Relaxed structures: Pnma IrGe(011) on Fm-3m Cu(111)

2 cells of IrGe(011) on 14 of Cu(111), with [1-11] along [11-2]; the film is strained by +0.4% and −3.8% in the plane and +2.0% along its normal. The learned potential PET-MAD placed the film on the substrate, for up to three pairs of terminations. DFT then relaxed up to 6 Å on each side of the interface, with the rest of the substrate held and the rest of the film rigid, and the same atoms of each slab alone.

The interface (84 Cu, 32 Ge and 32 Ir atoms), relaxed in r2SCAN+rVV10:
148
Lattice="-7.5718 -4.3716 0 2.5239 -8.7432 0 0 0 38.4" pbc="T T F"
Cu -5.047 -10.205 7.674
Cu -2.523 -10.205 7.674
Cu -6.309 -8.019 7.674
Cu -3.785 -8.019 7.674
Cu -1.261 -8.019 7.674
Cu 1.262 -8.019 7.674
Cu -5.047 -5.834 7.674
Cu -2.523 -5.834 7.674
Cu 0.001 -5.834 7.674
Cu -6.309 -3.648 7.674
Cu -3.785 -3.648 7.674
Cu -1.261 -3.648 7.674
Cu -2.523 -1.462 7.674
Cu 0.001 -1.462 7.674
Cu -5.048 -11.663 9.701
Cu -3.786 -9.477 9.701
Cu -1.262 -9.477 9.701
Cu -5.048 -7.291 9.701
Cu -2.524 -7.291 9.701
Cu 0 -7.291 9.701
Cu -6.31 -5.106 9.701
Cu -3.786 -5.105 9.701
Cu -1.262 -5.105 9.701
Cu 1.262 -5.106 9.701
Cu -5.048 -2.92 9.701
Cu -2.524 -2.92 9.701
Cu 0 -2.92 9.701
Cu -1.262 -0.734 9.701
Cu -3.781 -10.927 11.734
Cu -5.043 -8.741 11.734
Cu -2.519 -8.741 11.734
Cu 0.005 -8.741 11.734
Cu -6.305 -6.555 11.734
Cu -3.781 -6.555 11.734
Cu -1.257 -6.555 11.734
Cu 1.267 -6.555 11.734
Cu -7.567 -4.369 11.734
Cu -5.043 -4.369 11.734
Cu -2.519 -4.369 11.734
Cu 0.005 -4.369 11.734
Cu -3.781 -2.184 11.734
Cu -1.257 -2.184 11.734
Cu -0.014 -5.827 13.747
Cu -5.038 -10.195 13.773
Cu -2.523 -10.222 13.791
Cu -0.002 -10.184 13.758
Cu -6.311 -7.993 13.764
Cu -3.781 -8.009 13.807
Cu -1.287 -8.017 13.787
Cu 1.26 -8.005 13.776
Cu -5.053 -5.819 13.788
Cu -2.53 -5.839 13.813
Cu -6.314 -3.652 13.8
Cu -3.787 -3.643 13.784
Cu -1.253 -3.648 13.793
Cu -0.001 -1.454 13.805
Cu 1.23 -5.075 15.724
Cu -5.045 -11.621 15.831
Cu -3.738 -9.478 15.828
Cu -1.276 -9.454 15.832
Cu 1.252 -9.43 15.811
Cu -0.038 -7.273 15.775
Cu -5.047 -7.248 15.819
Cu -3.79 -5.09 15.839
Cu -2.506 -2.854 15.756
Cu -2.505 -7.285 15.941
Cu -6.295 -5.109 15.889
Cu -1.228 -5.117 15.85
Cu -5.06 -2.949 15.872
Cu 0.025 -2.899 15.88
Cu -5.123 -8.807 17.654
Cu 1.099 -6.466 17.724
Cu -2.471 -4.244 17.692
Cu -5.035 -13.087 17.806
Cu -1.311 -10.884 17.809
Cu -0.081 -8.629 17.83
Cu -1.195 -2.125 17.847
Cu -3.825 -6.566 17.894
Cu -3.768 -10.93 17.959
Cu -0.041 -4.292 18
Cu -2.602 -8.755 18.081
Cu -6.315 -6.488 18.104
Cu -5.021 -4.351 18.066
Cu -1.317 -6.518 18.193
Ge -5.444 -11.636 19.67
Ge 0.001 -10.145 19.687
Ge -4.965 -7.951 19.747
Ge -3.02 -5.09 19.728
Ir 0.89 -5.192 20.238
Ir -4.184 -2.988 20.349
Ir -0.23 -0.838 20.321
Ir -2.723 -7.364 20.422
Ir -1.361 -3.521 20.405
Ir -3.884 -10.057 20.558
Ir -0.092 -7.904 20.551
Ir -5.17 -5.735 20.614
Ge 0.692 -2.9 21.539
Ge -1.768 -9.429 21.571
Ge -1.107 -5.794 21.556
Ge -6.218 -3.651 21.569
Ge -5.56 -9.686 22.499
Ge 1.312 -8.87 22.51
Ge -3.016 -3.141 22.509
Ge -3.721 -6.68 22.576
Ir -3.452 -8.962 23.491
Ir 0.322 -6.782 23.47
Ir -4.733 -4.59 23.47
Ir -0.93 -2.397 23.474
Ir -4.597 -11.837 23.779
Ir -0.774 -9.632 23.788
Ir -5.835 -7.447 23.755
Ir -2.053 -5.262 23.773
Ge -2.454 -11.127 24.702
Ge -1.79 -7.54 24.713
Ge -6.836 -5.36 24.713
Ge 0.079 -4.561 24.709
Ge -4.35 -8.333 25.706
Ge 1.353 -6.948 25.711
Ge -3.695 -4.763 25.711
Ge -1.826 -1.776 25.706
Ir -4.087 -10.611 26.63
Ir -0.331 -8.436 26.623
Ir -5.379 -6.25 26.623
Ir -1.563 -4.054 26.63
Ir -2.704 -6.923 26.917
Ir 1.115 -4.731 26.926
Ir -3.933 -2.545 26.926
Ir -0.18 -0.365 26.917
Ge -2.4 -9.204 27.869
Ge -0.61 -6.176 27.882
Ge -5.657 -3.99 27.882
Ge 0.124 -2.647 27.869
Ge -4.997 -10.045 28.863
Ge 0.697 -8.645 28.866
Ge -4.351 -6.459 28.866
Ge -2.473 -3.488 28.863
Ir -4.745 -12.356 29.842
Ir -1.005 -10.146 29.822
Ir -6.053 -7.96 29.822
Ir -2.221 -5.798 29.842
Ir -3.359 -8.535 29.997
Ir 0.512 -6.363 30.026
Ir -4.536 -4.177 30.026
Ir -0.835 -1.978 29.997
Ge -3.17 -10.823 30.782
Ge -1.134 -7.914 30.777
Ge -6.182 -5.729 30.777
Ge -0.646 -4.266 30.782

The strained slab of Pnma IrGe(011) alone (32 Ge and 32 Ir atoms), relaxed in r2SCAN+rVV10:
64
Lattice="-7.5718 -4.3716 0 2.5239 -8.7432 0 0 0 25.6" pbc="T T F"
Ge -5.5 -11.532 7.174
Ge 0.115 -10.094 7.195
Ge -4.933 -7.908 7.195
Ge -2.976 -4.974 7.174
Ir 0.93 -5.061 7.946
Ir -4.118 -2.875 7.946
Ir -2.712 -7.283 7.966
Ir -0.188 -0.726 7.966
Ir -3.931 -10.02 8.201
Ir -0.024 -7.87 8.227
Ir -5.072 -5.684 8.226
Ir -1.407 -3.462 8.201
Ge -1.782 -9.354 9.093
Ge -1.1 -5.779 9.125
Ge -6.148 -3.593 9.125
Ge 0.742 -2.797 9.093
Ge -5.547 -9.663 10.118
Ge 1.346 -8.862 10.123
Ge -3.701 -6.676 10.123
Ge -3.023 -3.106 10.118
Ir -3.428 -8.947 11.107
Ir 0.33 -6.758 11.085
Ir -4.718 -4.572 11.085
Ir -0.905 -2.39 11.107
Ir -4.574 -11.821 11.348
Ir -0.768 -9.61 11.33
Ir -5.816 -7.424 11.33
Ir -2.05 -5.264 11.348
Ge -2.433 -11.095 12.298
Ge -1.774 -7.52 12.309
Ge -6.822 -5.334 12.309
Ge 0.091 -4.537 12.298
Ge -4.33 -8.3 13.303
Ge 1.373 -6.915 13.308
Ge -3.675 -4.729 13.308
Ge -1.806 -1.743 13.303
Ir -4.067 -10.578 14.227
Ir -0.311 -8.402 14.22
Ir -5.359 -6.217 14.22
Ir -1.543 -4.021 14.227
Ir -2.684 -6.889 14.514
Ir 1.135 -4.698 14.523
Ir -3.912 -2.512 14.523
Ir -0.16 -0.332 14.514
Ge -2.38 -9.171 15.466
Ge -0.589 -6.143 15.479
Ge -5.637 -3.957 15.479
Ge 0.144 -2.614 15.466
Ge -4.977 -10.012 16.46
Ge 0.717 -8.612 16.463
Ge -4.331 -6.426 16.463
Ge -2.453 -3.455 16.46
Ir -4.725 -12.322 17.439
Ir -0.985 -10.113 17.419
Ir -6.033 -7.927 17.419
Ir -2.201 -5.765 17.439
Ir -3.339 -8.502 17.594
Ir 0.532 -6.33 17.623
Ir -4.515 -4.144 17.623
Ir -0.815 -1.944 17.594
Ge -3.15 -10.79 18.379
Ge -1.114 -7.881 18.374
Ge -6.161 -5.695 18.374
Ge -0.626 -4.232 18.379
